Relaxed structures from a DFT study of an N vacancy near the interface of Si2N2O on Si(001)

They can include metastable forms and reference structures, such as a clean host or a free molecule. Learned potentials proposed many of the starting structures, and made any amorphous part.

A periodic cell (H8N49O25Si161, charge +1), relaxed in r2SCAN:
243
Lattice="11.5491 0 0 0 11.5491 0 -0.0578 0.2343 28.0609" pbc="T T T"
O 7.348 7.548 0.113
N 11.285 0.225 0.18
Si 6.504 0.012 0.69
Si 1.401 0.214 0.764
Si 9.517 3.973 0.805
Si 1.355 7.731 0.912
Si 5.894 7.734 0.888
Si 9.666 0.132 1.018
Si 10.477 7.843 1.002
Si 4.992 3.908 1.055
Si 2.488 4.101 1.078
Si 1.907 9.771 2.031
Si 5.769 1.911 2.103
Si 9.633 5.931 2.129
Si 5.966 9.728 2.13
Si 1.871 2.073 2.177
Si 5.658 5.845 2.25
Si 9.559 2.101 2.269
Si 9.757 9.704 2.27
Si 1.909 5.952 2.37
Si 3.9 9.771 3.391
Si 3.836 1.897 3.504
Si 7.683 5.887 3.506
Si 7.627 2.052 3.574
Si 11.523 2.083 3.584
Si 11.49 5.805 3.624
Si 7.794 9.66 3.591
Si 0.11 9.766 3.613
Si 3.829 5.963 3.693
Si 3.844 0.044 4.909
Si 0.029 0.14 4.945
Si 7.711 0.089 4.901
Si 3.849 3.899 4.855
Si 7.691 3.975 4.907
Si 0.008 7.795 4.931
Si 3.876 7.915 4.933
Si 11.529 3.933 5.003
Si 7.706 7.762 4.956
Si 5.757 3.953 6.247
Si 1.941 0.093 6.301
Si 5.782 0.08 6.263
Si 9.627 0.102 6.282
Si 1.954 3.913 6.266
Si 9.589 3.933 6.306
Si 1.94 7.811 6.289
Si 5.78 7.826 6.317
Si 9.635 7.785 6.314
Si 5.776 2.028 7.612
Si 1.957 5.842 7.612
Si 5.749 5.855 7.638
Si 1.942 2.018 7.653
Si 9.606 2.015 7.659
Si 9.621 5.845 7.667
Si 1.913 9.724 7.666
Si 5.782 9.747 7.675
Si 9.614 9.729 7.663
Si 0 2.017 8.996
Si 3.864 2.037 8.998
Si 7.678 2.018 9.007
Si 0.029 5.812 8.98
Si 3.838 5.83 9.016
Si 7.678 5.836 9.01
Si -0.003 9.716 9.025
Si 3.846 9.736 9.026
Si 7.691 9.744 9.042
Si 0.017 7.737 10.315
Si 3.84 7.768 10.33
Si 7.672 7.774 10.338
Si -0.001 0.113 10.369
Si 3.852 0.142 10.373
Si 7.678 0.132 10.407
Si 0.01 3.912 10.399
Si 3.832 3.917 10.419
Si 7.681 3.911 10.409
Si 9.629 7.732 11.633
Si 9.629 0.114 11.731
Si 1.926 0.174 11.728
Si 5.743 7.732 11.694
Si 1.929 7.768 11.689
Si 5.745 0.135 11.774
Si 1.907 3.906 11.816
Si 5.751 3.888 11.789
Si 9.627 3.9 11.764
Si 9.637 9.657 12.945
Si 1.915 9.747 12.952
Si 5.71 9.678 12.982
Si 5.762 5.823 13.111
Si 1.93 5.88 13.112
Si 9.587 5.864 13.059
Si 9.668 1.988 13.181
Si 1.899 2.004 13.264
Si 5.734 2.017 13.255
Si 7.679 9.537 14.203
Si 3.783 9.695 14.335
Si 0.01 9.823 14.28
Si 11.504 5.992 14.392
Si 7.744 1.941 14.529
Si 3.86 5.804 14.503
Si 7.689 5.776 14.47
Si -0.022 2.04 14.695
Si 3.798 1.985 14.705
Si 7.667 11.365 15.587
Si 7.604 7.744 15.737
Si 3.781 7.801 15.72
Si -0.013 7.996 15.673
Si 7.826 3.888 15.907
Si 0.004 4.188 15.853
Si 3.801 11.438 15.907
Si 11.444 11.49 15.941
Si 3.806 4.002 16.078
Si 9.562 8.218 16.911
Si 5.852 10.678 16.879
Si 1.862 7.86 17.088
Si 5.65 8.163 17.066
Si 5.889 3.67 17.212
Si 9.369 11.116 17.161
Si 9.741 4.416 17.328
Si 1.801 4.635 17.329
Si 1.829 11.092 17.255
O 9.288 1.008 17.997
N 1.699 6.294 18.041
N 1.913 9.438 17.997
N 9.105 9.59 18.058
N 6.071 2.186 18.252
H 10.086 3.35 18.296
O 5.304 7.258 18.444
O 1.495 3.498 18.506
Si 9.772 6.579 18.466
N 1.928 0.644 18.612
N 6.285 4.685 18.625
Si 6.148 0.484 18.699
N 8.265 7.154 19.103
Si 1.722 2.187 19.416
Si 5.487 5.966 19.43
Si 8.833 1.455 19.472
Si 6.624 3.253 19.492
Si 8.301 8.851 19.477
N 4.852 11.196 19.581
Si 3.317 0.331 19.705
Si 1.123 6.548 19.686
N 11.028 7.041 19.653
Si 1.669 9.448 19.7
N 7.486 0.47 19.862
H 7.912 6.671 19.924
N 3.359 2.035 19.987
N 8.227 3.014 19.956
N 4.102 5.115 20.04
O 6.815 9.374 19.954
O 0.097 9.657 20.066
N 2.111 7.9 20.356
O 10.096 1.158 20.451
N 2.542 10.624 20.631
Si 4.11 3.391 20.68
Si 10.85 8.395 20.727
Si 5.494 10.001 20.737
O 5.704 3.099 20.844
N 1.344 5.302 20.797
O 6.262 6.462 20.835
N 0.791 2.467 20.948
N 9.236 8.808 20.943
Si 2.996 5.448 21.284
N 4.723 8.581 21.453
Si 7.46 0.334 21.573
Si 10.812 2.073 21.576
Si 8.4 3.272 21.666
O 10.016 3.497 21.791
Si 1.321 3.889 21.774
Si 3.071 8.119 21.82
N 3.044 3.834 21.921
N 5.986 11.142 21.971
H 7.668 4.448 22.115
Si 5.915 7.442 22.108
O -0.039 8.153 22.201
Si 2.419 10.774 22.3
N 8.665 10.98 22.36
N 7.993 1.778 22.475
N 3.054 6.571 22.545
Si 8.679 9.292 22.479
N 7.182 8.447 22.757
O 1.055 11.455 22.812
O 3.58 11.714 22.842
N 2.554 9.246 22.998
Si 5.136 0.33 23.23
N 10.69 1.427 23.216
H 6.004 2.575 23.247
N 5.143 2.058 23.34
Si 9.064 0.732 23.412
N 0.785 4.176 23.421
N 5.403 6.37 23.476
H 6.846 8.703 23.686
Si 0.715 1.093 23.84
Si 11.09 8.052 23.76
O 7.956 6.04 23.914
N 9.732 9.128 23.918
Si 3.802 5.995 24.006
N 10.54 6.474 23.994
N 2.161 2.047 24.215
Si 3.874 2.65 24.266
Si 11.29 5.036 24.394
N 3.474 4.331 24.492
Si 6.531 5.99 24.656
Si 2.159 9.328 24.654
Si 1.835 3.838 24.802
N 5.514 11.37 24.804
Si 9.21 5.946 24.885
N 0.874 8.153 24.862
H 1.655 10.644 24.904
N 8.511 11.612 24.933
N 9.87 4.36 25.091
H 5.613 10.399 25.057
O 6.523 4.529 25.347
Si 9.194 10.063 25.266
N 3.265 6.826 25.412
O 0.576 0.74 25.483
N 0.899 5.34 25.759
O 6.438 7.181 25.773
O 3.379 9.346 25.782
N 3.987 1.893 25.865
Si 1.566 6.921 25.858
Si 5.381 0.954 26.087
Si 2.306 1.598 26.134
O 8.073 9.236 26.108
N 6.797 1.997 26.203
O 10.432 10.509 26.234
N 1.452 3.06 26.314
O 8.913 6.72 26.28
Si 8.213 1.032 26.398
N 9.771 1.782 26.361
Si 9.766 3.48 26.541
Si 10.909 0.491 26.578
Si 7.699 7.755 26.624
Si 6.809 3.655 26.714
Si 3.538 7.985 26.678
Si 0.918 4.295 27.337
O 2.228 0.598 27.426
N 1.98 7.608 27.392
N 8.349 3.929 27.453
O 5.424 11.635 27.47
O 5.559 4.141 27.604
H 10.011 8.221 27.652
N 10.837 4.076 27.768
O 4.701 8.084 27.758
N 8.114 0.332 28.023

A periodic cell (H8N49O25Si161, charge +2, net moment 1 μB), relaxed in r2SCAN:
243
Lattice="11.5491 0 0 0 11.5491 0 -0.0578 0.2343 28.0609" pbc="T T T"
N 8.121 11.54 0.018
O 7.346 7.51 0.11
N 11.277 0.097 0.245
Si 1.413 0.156 0.761
Si 9.533 3.916 0.755
Si 6.469 11.474 0.759
Si 1.342 7.595 0.862
Si 5.879 7.666 0.88
Si 10.47 7.757 0.992
Si 9.643 0.02 1.082
Si 2.74 3.661 1.092
Si 5.15 3.792 1.203
Si 1.938 9.657 1.961
Si 1.913 5.688 2.136
Si 9.651 5.847 2.112
Si 5.857 1.792 2.204
Si 9.583 2.036 2.247
Si 5.954 9.629 2.159
Si 1.936 1.858 2.328
Si 5.695 5.791 2.283
Si 9.755 9.594 2.299
Si 3.89 9.668 3.392
Si 0.005 5.678 3.541
Si 7.718 5.821 3.517
Si 3.913 1.76 3.595
Si 7.708 1.968 3.63
Si 11.53 2.002 3.61
Si 3.782 5.827 3.611
Si 7.798 9.573 3.611
Si 0.148 9.688 3.578
Si 0.046 0.046 4.944
Si 3.865 3.812 4.858
Si 7.717 3.915 4.922
Si 0.057 7.693 4.867
Si 3.85 7.786 4.886
Si 7.757 11.547 4.93
Si 0 3.868 4.998
Si 7.729 7.683 4.971
Si 3.888 11.458 4.961
Si 5.773 3.895 6.247
Si 1.97 3.852 6.266
Si 9.616 3.886 6.311
Si 1.948 7.738 6.278
Si 5.772 7.734 6.285
Si 9.684 7.713 6.284
Si 5.824 11.543 6.288
Si 1.959 11.577 6.306
Si 9.665 11.569 6.303
Si 5.791 1.969 7.607
Si 1.971 5.785 7.612
Si 5.761 5.795 7.639
Si 1.957 1.962 7.651
Si 9.632 1.96 7.652
Si 9.649 5.798 7.666
Si 9.652 9.649 7.661
Si 1.926 9.658 7.66
Si 5.801 9.655 7.667
Si 0.018 1.982 8.996
Si 3.879 2.001 8.993
Si 7.699 1.983 8.994
Si 0.049 5.776 8.986
Si 3.852 5.792 9.016
Si 7.698 5.801 9
Si 0.022 9.67 9.032
Si 3.864 9.692 9.016
Si 7.716 9.681 9.026
Si 0.037 7.701 10.323
Si 3.855 7.736 10.328
Si 7.692 7.734 10.336
Si 3.866 0.108 10.361
Si 7.694 0.092 10.379
Si 0.026 3.881 10.4
Si 3.845 3.886 10.417
Si 7.698 3.882 10.398
Si 0.015 11.63 10.364
Si 9.643 7.719 11.632
Si 9.638 0.103 11.714
Si 1.942 0.163 11.72
Si 5.762 7.719 11.688
Si 1.948 7.755 11.691
Si 5.764 0.125 11.752
Si 1.922 3.896 11.817
Si 5.768 3.879 11.78
Si 9.64 3.89 11.759
Si 1.927 9.743 12.946
Si 9.643 9.655 12.933
Si 5.729 9.677 12.962
Si 5.775 5.819 13.104
Si 1.944 5.876 13.114
Si 9.598 5.86 13.055
Si 5.751 2.011 13.241
Si 9.677 1.982 13.17
Si 1.913 1.999 13.259
Si 7.689 9.559 14.197
Si 3.805 9.716 14.311
Si 0.013 9.846 14.263
Si 11.511 6.02 14.384
Si 7.757 1.952 14.524
Si 3.876 5.825 14.5
Si 7.7 5.785 14.465
Si 3.817 2.003 14.695
Si -0.013 2.061 14.683
Si 7.677 11.386 15.592
Si 3.794 7.839 15.704
Si 7.605 7.765 15.718
Si -0.016 8.034 15.666
Si 0.01 4.221 15.839
Si 7.842 3.903 15.904
Si 3.819 11.459 15.886
Si 11.445 11.516 15.925
Si 3.829 4.029 16.071
Si 9.549 8.259 16.898
Si 5.859 10.707 16.886
Si 5.663 8.202 17.047
Si 1.872 7.937 17.064
Si 5.91 3.694 17.215
Si 1.84 11.133 17.218
Si 9.379 11.143 17.168
Si 9.753 4.446 17.326
Si 1.817 4.699 17.289
O 9.315 1.017 18.035
N 1.726 6.37 17.998
N 1.902 9.508 18.004
N 9.093 9.621 18.066
N 6.086 2.213 18.263
H 10.091 3.391 18.307
Si 9.762 6.626 18.446
O 5.333 7.306 18.433
O 1.494 3.564 18.462
N 1.943 0.688 18.566
N 6.31 4.712 18.634
Si 6.149 0.515 18.711
N 8.263 7.195 19.117
Si 1.715 2.231 19.334
Si 5.52 6.015 19.409
Si 8.843 1.455 19.504
Si 6.635 3.277 19.504
Si 8.289 8.895 19.489
Si 1.138 6.66 19.617
N 11.04 7.132 19.599
N 4.846 11.255 19.616
Si 3.314 0.41 19.699
Si 1.648 9.569 19.71
N 7.478 0.491 19.89
N 3.354 2.118 19.92
H 7.945 6.708 19.948
N 8.239 3.022 19.967
N 4.127 5.188 20.017
O 6.816 9.43 20.033
O 0.08 9.743 20.111
N 2.111 8.014 20.34
O 10.073 1.153 20.525
Si 4.106 3.462 20.632
N 1.36 5.398 20.698
Si 10.847 8.443 20.712
N 2.489 10.769 20.673
N 0.752 2.506 20.839
O 5.69 3.131 20.85
O 6.264 6.525 20.832
Si 5.492 10.101 20.793
N 9.235 8.844 20.948
Si 2.993 5.534 21.23
N 4.729 8.671 21.496
Si 7.449 0.373 21.604
Si 10.829 2.084 21.612
Si 1.313 3.941 21.574
Si 8.423 3.29 21.664
O 10.034 3.524 21.81
N 3.016 3.907 21.849
Si 3.052 8.259 21.8
H 7.676 4.468 22.078
Si 5.934 7.514 22.087
N 5.954 11.256 22.052
O 11.482 8.123 22.187
Si 2.41 10.997 22.35
N 8.646 10.999 22.386
N 7.994 1.812 22.497
N 3.034 6.678 22.497
Si 8.691 9.314 22.486
O 3.573 0.465 22.781
N 7.228 8.417 22.801
O 1.172 0.247 22.993
N 2.53 9.413 22.986
H 6.242 2.531 23.126
N 0.796 4.2 23.205
Si 5.092 0.512 23.297
N 10.628 1.484 23.283
Si 9.036 0.74 23.452
N 5.417 6.428 23.459
N 5.385 2.211 23.567
Si 11.049 7.998 23.736
H 6.901 8.661 23.736
Si 3.803 6.138 23.922
N 9.734 9.115 23.936
N 10.471 6.404 23.957
O 7.875 5.681 24.054
Si 0.539 1.177 24.151
Si 11.258 4.945 24.239
N 3.549 4.435 24.381
Si 1.935 3.938 24.461
Si 2.106 9.336 24.639
Si 4.704 3.227 24.725
Si 6.419 5.845 24.655
N 0.882 8.057 24.782
Si 9.208 5.82 24.916
N 5.278 11.421 24.871
N 1.59 2.363 25.014
N 9.918 4.239 25.041
H 1.545 10.589 24.994
N 8.455 11.555 24.956
H 5.034 10.464 25.092
O 6.066 4.264 25.257
Si 9.068 9.968 25.291
N 3.285 6.827 25.38
O 0.247 0.311 25.463
N 0.975 5.166 25.547
Si 1.586 6.843 25.773
O 3.365 9.328 25.751
O 6.406 6.816 25.935
O 7.856 9.061 25.928
N 4.147 2.206 26.009
Si 5.325 0.951 26.178
N 6.798 1.912 26.277
O 8.939 6.67 26.264
Si 8.186 0.913 26.461
N 9.73 1.663 26.458
Si 2.498 2.156 26.54
Si 9.777 3.35 26.486
O 10.108 10.33 26.497
Si 7.655 7.618 26.621
Si 10.79 0.276 26.679
Si 3.514 7.979 26.661
Si 6.81 3.526 26.81
N 8.361 3.921 27.344
N 1.951 7.555 27.313
O 2.189 0.818 27.414
Si 0.812 4.636 27.36
N 2.156 3.585 27.464
O 5.327 11.649 27.56
N 10.84 3.978 27.683
O 5.646 4.13 27.702
O 4.685 8.048 27.738
H 9.973 8.131 27.655

A periodic cell (H8N49O25Si161, charge +3), relaxed in r2SCAN:
243
Lattice="11.5491 0 0 0 11.5491 0 -0.0578 0.2343 28.0609" pbc="T T T"
N 8.122 11.532 0.019
O 7.348 7.501 0.112
N 11.272 0.085 0.246
Si 9.529 3.901 0.749
Si 1.406 0.142 0.753
Si 1.337 7.572 0.839
Si 6.47 11.46 0.752
Si 5.881 7.655 0.874
Si 10.466 7.742 0.983
Si 2.766 3.608 1.087
Si 9.64 11.553 1.076
Si 5.163 3.769 1.204
Si 1.934 9.633 1.964
Si 1.886 5.631 2.068
Si 9.645 5.834 2.106
Si 5.863 1.771 2.211
Si 9.583 2.023 2.249
Si 5.952 9.615 2.16
Si 1.944 1.831 2.341
Si 5.691 5.776 2.283
Si 9.755 9.577 2.297
Si 3.887 9.663 3.389
Si 0.007 5.668 3.518
Si 7.716 5.814 3.51
Si 3.92 1.744 3.601
Si 7.711 1.951 3.633
Si 11.53 1.982 3.607
Si 3.763 5.819 3.588
Si 7.797 9.566 3.607
Si 0.147 9.679 3.575
Si 3.857 3.808 4.85
Si 7.716 3.905 4.919
Si 0.065 7.676 4.859
Si 3.848 7.769 4.877
Si 7.753 11.533 4.936
Si 0.046 11.582 4.949
Si 0.006 3.858 4.988
Si 7.732 7.671 4.967
Si 3.89 11.444 4.967
Si 5.771 3.893 6.237
Si 1.97 3.844 6.263
Si 9.62 3.879 6.301
Si 1.95 7.73 6.272
Si 5.774 7.727 6.277
Si 9.688 7.706 6.274
Si 5.822 11.534 6.294
Si 1.961 11.568 6.306
Si 9.664 11.561 6.302
Si 5.782 1.962 7.604
Si 9.632 1.953 7.649
Si 1.969 5.779 7.61
Si 5.76 5.789 7.633
Si 1.955 1.952 7.651
Si 9.652 5.792 7.659
Si 1.93 9.648 7.658
Si 5.802 9.642 7.667
Si 9.654 9.638 7.657
Si 0.017 1.982 8.993
Si 3.879 2.001 8.994
Si 7.697 1.987 8.987
Si 0.048 5.772 8.981
Si 3.852 5.787 9.011
Si 7.699 5.797 8.992
Si 0.022 9.668 9.025
Si 3.866 9.687 9.014
Si 7.719 9.676 9.022
Si 0.036 7.7 10.315
Si 3.856 7.732 10.324
Si 7.694 7.73 10.331
Si 3.864 0.1 10.357
Si 7.693 0.087 10.371
Si 0.023 3.88 10.394
Si 3.841 3.884 10.414
Si 7.694 3.881 10.393
Si 0.014 11.626 10.357
Si 9.645 7.718 11.629
Si 5.766 0.129 11.749
Si 9.639 0.108 11.71
Si 1.942 0.168 11.713
Si 5.764 7.715 11.684
Si 1.946 7.755 11.684
Si 1.919 3.899 11.811
Si 5.765 3.881 11.778
Si 9.64 3.892 11.754
Si 1.925 9.745 12.934
Si 9.642 9.656 12.924
Si 9.595 5.858 13.05
Si 5.73 9.676 12.956
Si 5.775 5.818 13.101
Si 1.941 5.877 13.106
Si 5.747 2.011 13.236
Si 9.673 1.986 13.163
Si 1.911 2.004 13.251
Si 7.694 9.562 14.2
Si 3.8 9.721 14.307
Si 0.016 9.855 14.261
Si 11.511 6.024 14.382
Si 7.755 1.957 14.523
Si 3.871 5.83 14.498
Si 7.699 5.786 14.464
Si 3.812 2.01 14.693
Si -0.014 2.069 14.68
Si 7.669 11.392 15.587
Si 3.79 7.843 15.697
Si 7.601 7.764 15.718
Si -0.025 8.039 15.658
Si 0.006 4.227 15.835
Si 7.839 3.906 15.903
Si 3.817 11.463 15.879
Si 11.44 11.527 15.915
Si 3.826 4.033 16.068
Si 9.547 8.264 16.898
Si 5.854 10.712 16.889
Si 5.657 8.204 17.048
Si 1.867 7.942 17.069
Si 5.907 3.694 17.222
Si 1.833 11.141 17.225
Si 9.375 11.147 17.173
Si 9.751 4.452 17.326
Si 1.813 4.708 17.296
O 9.313 1.021 18.032
N 1.722 6.378 17.996
N 1.892 9.513 17.998
N 9.088 9.625 18.057
N 6.089 2.216 18.259
H 10.097 3.394 18.301
O 5.331 7.305 18.425
O 1.489 3.569 18.457
Si 9.764 6.63 18.451
N 1.939 0.698 18.562
N 6.311 4.715 18.631
Si 6.149 0.52 18.719
N 8.261 7.2 19.107
Si 1.712 2.241 19.341
Si 5.518 6.017 19.411
Si 8.846 1.459 19.507
Si 6.639 3.281 19.505
Si 8.285 8.898 19.493
Si 1.139 6.662 19.628
N 11.039 7.132 19.599
N 4.844 11.258 19.614
Si 3.312 0.416 19.7
Si 1.643 9.574 19.714
N 7.481 0.494 19.888
N 3.355 2.125 19.912
H 7.935 6.711 19.935
N 8.243 3.027 19.964
N 4.125 5.191 20.012
O 6.812 9.435 20.022
O 0.073 9.742 20.102
N 2.111 8.019 20.337
O 10.081 1.157 20.518
Si 4.107 3.465 20.633
N 1.363 5.398 20.702
Si 10.844 8.444 20.715
N 2.482 10.777 20.667
N 0.756 2.513 20.844
O 5.692 3.132 20.846
O 6.266 6.53 20.826
Si 5.492 10.103 20.796
N 9.232 8.844 20.946
Si 2.998 5.536 21.233
N 4.73 8.671 21.493
Si 7.452 0.375 21.605
Si 10.832 2.087 21.615
Si 1.317 3.945 21.592
Si 8.427 3.293 21.665
O 10.037 3.526 21.806
Si 3.054 8.261 21.801
N 3.022 3.911 21.85
H 7.677 4.472 22.074
Si 5.934 7.513 22.09
N 5.958 11.258 22.05
O 11.48 8.124 22.186
Si 2.409 11.005 22.348
N 8.651 11.001 22.382
N 7.997 1.813 22.494
N 3.039 6.682 22.497
Si 8.691 9.315 22.489
O 3.58 0.47 22.76
N 7.227 8.419 22.799
O 1.179 0.26 22.996
N 2.527 9.42 22.976
H 6.243 2.537 23.133
N 0.801 4.206 23.22
Si 5.093 0.516 23.296
N 10.63 1.486 23.284
Si 9.04 0.74 23.451
N 5.42 6.423 23.456
N 5.385 2.214 23.57
Si 11.054 8 23.741
H 6.898 8.665 23.733
Si 3.804 6.138 23.925
N 9.735 9.116 23.934
N 10.473 6.409 23.964
O 7.878 5.674 24.057
Si 0.543 1.185 24.156
Si 11.272 4.958 24.26
N 3.548 4.437 24.386
Si 1.929 3.953 24.495
Si 2.115 9.342 24.634
Si 4.698 3.226 24.73
Si 6.421 5.841 24.655
N 0.891 8.064 24.779
Si 9.212 5.817 24.92
N 5.273 11.422 24.869
N 1.584 2.37 25.027
H 1.567 10.599 24.996
N 8.454 11.551 24.953
N 9.929 4.242 25.052
H 5.017 10.467 25.088
O 6.068 4.261 25.261
Si 9.067 9.964 25.29
N 3.293 6.831 25.382
O 0.248 0.305 25.46
N 0.982 5.181 25.562
O 3.394 9.335 25.724
Si 1.592 6.847 25.778
O 6.405 6.816 25.933
O 7.855 9.059 25.931
N 4.141 2.208 26.016
Si 5.319 0.951 26.177
N 6.796 1.905 26.28
O 8.937 6.665 26.268
Si 8.186 0.91 26.455
N 9.73 1.656 26.457
Si 9.794 3.346 26.491
O 10.105 10.326 26.499
Si 2.487 2.165 26.551
Si 7.654 7.614 26.619
Si 3.527 7.996 26.648
Si 10.788 0.271 26.672
Si 6.816 3.522 26.803
N 8.366 3.91 27.344
N 1.963 7.602 27.3
O 2.182 0.816 27.419
N 2.147 3.589 27.483
Si 0.81 4.698 27.472
O 5.325 11.646 27.561
N 10.844 3.951 27.705
O 5.659 4.125 27.709
O 4.694 8.054 27.735
H 9.951 8.134 27.656

A periodic cell (H8N49O25Si161, charge +1), relaxed in r2SCAN:
243
Lattice="11.5491 0 0 0 11.5491 0 -0.0578 0.2343 28.0609" pbc="T T T"
N 8.139 0.044 0.035
O 7.434 7.493 0.136
N 11.296 0.132 0.251
Si 9.6 4.025 0.671
Si 1.423 0.247 0.772
Si 6.489 11.528 0.77
Si 5.947 7.71 0.857
Si 1.431 7.797 0.935
Si 2.697 3.766 0.997
Si 10.536 7.846 1.002
Si 9.663 0.095 1.087
Si 5.125 3.844 1.167
Si 1.957 5.792 2.117
Si 9.696 5.922 2.092
Si 1.96 9.8 2.061
Si 5.861 1.86 2.193
Si 9.623 2.141 2.202
Si 5.992 9.671 2.159
Si 1.944 1.974 2.298
Si 5.713 5.833 2.258
Si 9.777 9.669 2.304
Si 3.935 9.734 3.419
Si 0.043 5.747 3.522
Si 7.746 5.871 3.489
Si 3.916 1.829 3.578
Si 7.737 2.04 3.593
Si -0.003 2.074 3.598
Si 3.808 5.881 3.598
Si 7.824 9.63 3.617
Si 0.148 9.772 3.621
Si 7.778 0.069 4.913
Si 3.883 3.869 4.853
Si 7.738 3.97 4.908
Si 0.071 7.749 4.87
Si 3.871 7.831 4.887
Si 0.051 0.13 4.961
Si 0.023 3.935 4.988
Si 7.748 7.726 4.96
Si 3.91 11.533 4.962
Si 5.793 3.938 6.239
Si 1.975 0.075 6.308
Si 5.847 0.056 6.283
Si 9.671 0.08 6.309
Si 1.988 3.895 6.264
Si 9.636 3.934 6.301
Si 1.965 7.778 6.278
Si 5.791 7.772 6.281
Si 9.697 7.752 6.284
Si 5.808 2.016 7.611
Si 1.983 5.822 7.615
Si 5.776 5.831 7.638
Si 1.972 2.004 7.655
Si 9.642 2.012 7.657
Si 9.66 5.835 7.667
Si 1.938 9.698 7.657
Si 5.815 9.701 7.654
Si 9.662 9.692 7.654
Si 0.029 2.01 9.001
Si 3.893 2.031 8.998
Si 7.71 2.018 9.001
Si 0.059 5.8 8.988
Si 3.865 5.817 9.017
Si 7.709 5.825 9.001
Si 0.03 9.698 9.029
Si 3.878 9.721 9.011
Si 7.725 9.711 9.021
Si 0.041 7.725 10.323
Si 3.864 7.761 10.326
Si 7.698 7.76 10.33
Si 0.021 0.102 10.367
Si 3.874 0.13 10.364
Si 7.702 0.117 10.378
Si 0.032 3.903 10.407
Si 3.854 3.91 10.425
Si 7.705 3.907 10.407
Si 9.644 7.73 11.631
Si 9.641 0.112 11.72
Si 1.949 0.17 11.726
Si 5.772 7.729 11.684
Si 1.954 7.766 11.69
Si 5.774 0.133 11.756
Si 1.928 3.906 11.824
Si 5.775 3.889 11.79
Si 9.644 3.899 11.768
Si 9.639 9.66 12.938
Si 1.928 9.745 12.955
Si 5.737 9.679 12.963
Si 5.782 5.829 13.107
Si 1.946 5.885 13.118
Si 9.593 5.869 13.057
Si 9.675 1.985 13.181
Si 1.915 2.002 13.266
Si 5.756 2.013 13.25
Si 7.688 9.55 14.212
Si 3.815 9.699 14.311
Si 0.007 9.835 14.268
Si 11.506 6.018 14.384
Si 7.756 1.943 14.543
Si 3.882 5.821 14.499
Si 7.7 5.782 14.478
Si -0.015 2.048 14.691
Si 3.819 1.989 14.702
Si 7.671 11.369 15.611
Si 3.797 7.823 15.715
Si 7.598 7.754 15.74
Si -0.033 8.022 15.674
Si -0.002 4.213 15.833
Si 7.834 3.897 15.923
Si 3.82 11.432 15.885
Si 11.435 11.494 15.935
Si 3.835 4.021 16.066
Si 9.539 8.236 16.932
Si 5.852 10.68 16.903
Si 1.862 7.905 17.059
Si 5.654 8.171 17.083
Si 5.902 3.678 17.242
Si 1.84 11.077 17.205
Si 9.365 11.11 17.194
Si 9.75 4.43 17.338
Si 1.815 4.679 17.266
O 9.294 0.988 18.048
N 1.714 6.342 17.984
N 1.891 9.461 18.005
N 9.077 9.594 18.101
N 6.074 2.181 18.268
H 10.085 3.361 18.305
O 1.507 3.513 18.405
N 1.949 0.627 18.538
Si 9.755 6.599 18.479
O 5.327 7.271 18.469
Si 6.133 0.479 18.733
N 6.285 4.683 18.674
N 8.25 7.16 19.148
Si 1.709 2.171 19.273
Si 8.819 1.406 19.524
Si 6.616 3.235 19.523
Si 5.505 5.99 19.471
Si 8.278 8.859 19.538
Si 1.138 6.622 19.612
N 11.034 7.09 19.625
N 4.834 11.208 19.628
Si 3.302 0.361 19.696
Si 1.637 9.521 19.716
N 7.457 0.443 19.908
N 3.345 2.075 19.881
N 8.216 2.975 19.975
H 7.936 6.673 19.982
N 4.117 5.158 20.078
O 6.799 9.387 20.068
O 0.069 9.688 20.12
N 2.103 7.962 20.339
O 10.038 1.076 20.541
Si 4.082 3.414 20.629
N 0.709 2.426 20.72
N 1.363 5.344 20.662
N 2.474 10.726 20.664
Si 10.848 8.394 20.76
Si 5.467 10.058 20.826
O 5.664 3.072 20.859
O 6.235 6.504 20.901
N 9.229 8.786 20.994
Si 2.965 5.473 21.295
Si 1.274 3.85 21.46
N 4.684 8.637 21.531
Si 7.433 0.318 21.629
Si 10.826 2.022 21.599
Si 8.407 3.23 21.676
O 10.015 3.457 21.773
N 2.964 3.815 21.831
Si 3.006 8.19 21.828
H 7.671 4.413 22.101
N 5.929 11.223 22.072
Si 5.88 7.496 22.163
O 11.499 8.102 22.229
Si 2.38 10.923 22.348
N 8.625 10.942 22.417
N 7.98 1.758 22.506
Si 8.685 9.258 22.539
N 2.967 6.622 22.564
O 3.547 0.369 22.81
N 7.186 8.41 22.843
N 0.689 3.982 23.038
N 2.432 9.341 22.97
O 1.125 11.71 22.954
H 6.154 2.53 23.064
Si 5.066 0.484 23.322
N 10.626 1.428 23.272
Si 9.038 0.698 23.459
N 5.34 2.189 23.562
N 5.313 6.487 23.57
Si 11.076 7.919 23.789
H 6.848 8.705 23.76
N 10.462 6.324 23.868
O 7.815 5.745 24.018
N 9.743 9.058 23.979
Si 0.549 1.099 24.134
Si 11.203 4.805 24.096
Si 3.69 6.117 24.063
Si 1.881 3.809 24.288
N 3.499 4.386 24.332
Si 2.107 9.235 24.648
Si 4.68 3.231 24.717
Si 6.381 5.865 24.686
Si 9.19 5.794 24.838
N 1.667 2.23 24.917
N 9.803 4.174 24.922
N 0.877 7.97 24.89
N 5.278 11.429 24.904
N 8.478 11.542 24.98
H 1.632 10.506 25.093
H 4.973 10.489 25.138
O 6.048 4.268 25.24
N 0.909 4.865 25.267
Si 9.085 9.947 25.325
O 0.234 0.238 25.447
O 3.559 9.197 25.501
N 3.201 6.69 25.612
N 4.164 2.243 26.039
O 6.44 6.77 26.009
O 7.865 9.047 25.957
Si 5.335 0.983 26.19
O 8.988 6.662 26.202
Si 1.498 6.864 26.164
N 6.819 1.93 26.268
Si 9.788 3.388 26.431
Si 8.213 0.938 26.462
N 9.761 1.687 26.465
Si 2.489 2.214 26.505
Si 7.708 7.588 26.632
O 10.095 10.337 26.551
Si 10.802 0.28 26.684
Si 3.584 8.04 26.657
Si 6.827 3.548 26.793
Si 0.818 4.794 27.011
N 8.379 3.948 27.323
O 2.189 0.895 27.424
N 2.109 3.684 27.389
N 2.051 8.007 27.406
N 10.862 4.149 27.557
O 5.342 11.69 27.581
O 5.675 4.166 27.692
O 4.812 8.15 27.682
H 10.036 8.154 27.66
